Relaxed surfaces of Ag2MgGeS4 (I-4)

Miller indices refer to the conventional cell with roughly a = 5.8 Å, c = 10.6 Å. A slab's termination, or an adsorbate's site, needn't be the most stable one. Unless it was free, the lattice is the bulk crystal's, which may come from another functional.

A (101) slab (6 Ag, 3 Ge, 3 Mg and 12 S atoms), relaxed in r2SCAN with the first 10 atoms held:
24
Lattice="5.7536 0 0 -2.8768 6.1235 0 0 0 28.8024" pbc="T T F"
Ag 0 5.807 11.444
S -1.547 3.91 12.279
Mg 0 2.069 12.714
S 4.505 0.088 13.412
Ge 2.877 4.455 13.984
S 1.547 2.737 14.484
Ag 2.877 0.718 15.253
S -1.628 4.962 15.76
Ag 0 3.104 16.523
S 4.206 1.207 17.358
S 1.332 0.37 7.226
S -1.201 2.621 8.18
Mg -0.205 4.804 8.182
Ge 0.083 0.967 8.878
S 1.665 5.358 9.582
Ag 3.036 3.255 10.012
S 1.271 1.549 10.73
Mg 2.86 5.461 17.724
S 1.635 3.475 18.506
Ge 2.899 1.718 19.084
S -1.245 6.013 19.513
Ag -0.301 3.709 19.979
Ag -0.11 0.919 20.711
S 3.743 2.267 21.076

A (101) slab (12 Ag, 6 Ge, 6 Mg and 24 S atoms), relaxed in r2SCAN with the first 22 atoms held:
48
Lattice="6.7656 0 0 -1.8727 10.4151 0 0 0 29.6374" pbc="T T F"
S 3.311 3.422 11.516
S -1.009 8.629 11.516
Ag 0.936 2.739 12.279
Ag 3.383 7.946 12.279
S -0.122 4.945 13.114
S 2.324 10.153 13.114
Mg 4.319 4.328 13.549
Mg 0 9.535 13.549
S 0.61 1.093 14.247
S 3.057 6.3 14.247
Ge 5.256 0.709 14.819
Ge 0.936 5.917 14.819
S 4.266 2.643 15.319
S -0.053 7.851 15.319
Ag 1.873 2.299 16.088
Ag 4.319 7.506 16.088
S 0.864 4.571 16.595
S 3.311 9.779 16.595
Ag 5.256 3.888 17.358
Ag 0.936 9.095 17.358
S 1.751 0.887 18.193
S 4.197 6.095 18.193
S 4.902 9.102 7.909
S 2.26 4.13 7.981
Ag 2.999 1.92 8.266
S 5.409 5.307 8.979
Mg 2.921 8.45 8.966
Mg 0.259 3.563 9.212
S 1.251 10.175 9.152
Ge -0.927 9.892 9.696
Ge 3.416 4.835 9.785
S -0.026 1.445 10.26
S 2.286 6.664 10.363
Ag 4.311 1.149 11.031
Ag -0.203 6.273 11.001
Mg 6.214 0.259 18.668
Mg 1.918 5.442 18.724
S 0.563 7.404 19.246
S 4.944 2.227 19.267
Ge 2.82 1.913 19.942
Ge 5.232 6.945 20.005
S 4.129 8.912 20.352
S 1.879 3.815 20.489
Ag -0.593 3.869 20.686
Ag 1.629 9.019 20.741
Ag -0.944 10.065 21.521
S 2.984 0.766 21.837
S 5.169 5.814 21.788

A (001) slab (12 Ag, 6 Ge, 6 Mg and 24 S atoms), relaxed in r2SCAN with the first 20 atoms held:
48
Lattice="5.7536 0 0 0 11.5072 0 0 0 30.6172" pbc="T T F"
Mg 0 0 12.606
Ag 2.877 2.877 12.606
Mg 0 5.754 12.606
Ag 2.877 8.63 12.606
S 4.206 1.249 14.027
S 1.547 4.505 14.027
S 4.206 7.002 14.027
S 1.547 10.258 14.027
Ge 2.877 0 15.309
Ag 0 2.877 15.309
Ge 2.877 5.754 15.309
Ag 0 8.63 15.309
S 1.628 1.33 16.59
S 4.126 4.424 16.59
S 1.628 7.083 16.59
S 4.126 10.178 16.59
Ag 0 0 18.011
Mg 2.877 2.877 18.011
Ag 0 5.754 18.011
Mg 2.877 8.63 18.011
S 4.543 1.988 8.285
S 1.22 9.519 8.252
Ag 0.26 0.151 8.431
S 1.314 4.246 8.468
S 4.359 7.226 8.548
Ag 2.832 1.222 9.705
Ge 0.021 3.146 9.738
Ag 2.967 5.448 9.74
Ge 5.72 8.423 9.716
Mg 2.887 8.698 9.669
S 4.536 9.895 11.036
S 1.317 7.296 11.123
S 1.071 1.664 11.229
S 4.51 4.228 11.27
S 4.376 1.583 19.398
S 1.378 9.925 19.398
S 1.282 4.059 19.537
S 4.472 7.447 19.536
Ag 2.877 0 20.836
Ge 5.752 2.633 20.813
Ge 0.003 8.874 20.813
Mg 0 5.753 20.867
S 1.075 1.248 22.107
S 4.679 10.258 22.106
S 4.79 4.068 22.228
S 0.965 7.439 22.227
Ag 2.808 2.821 22.313
Ag 2.946 8.686 22.313
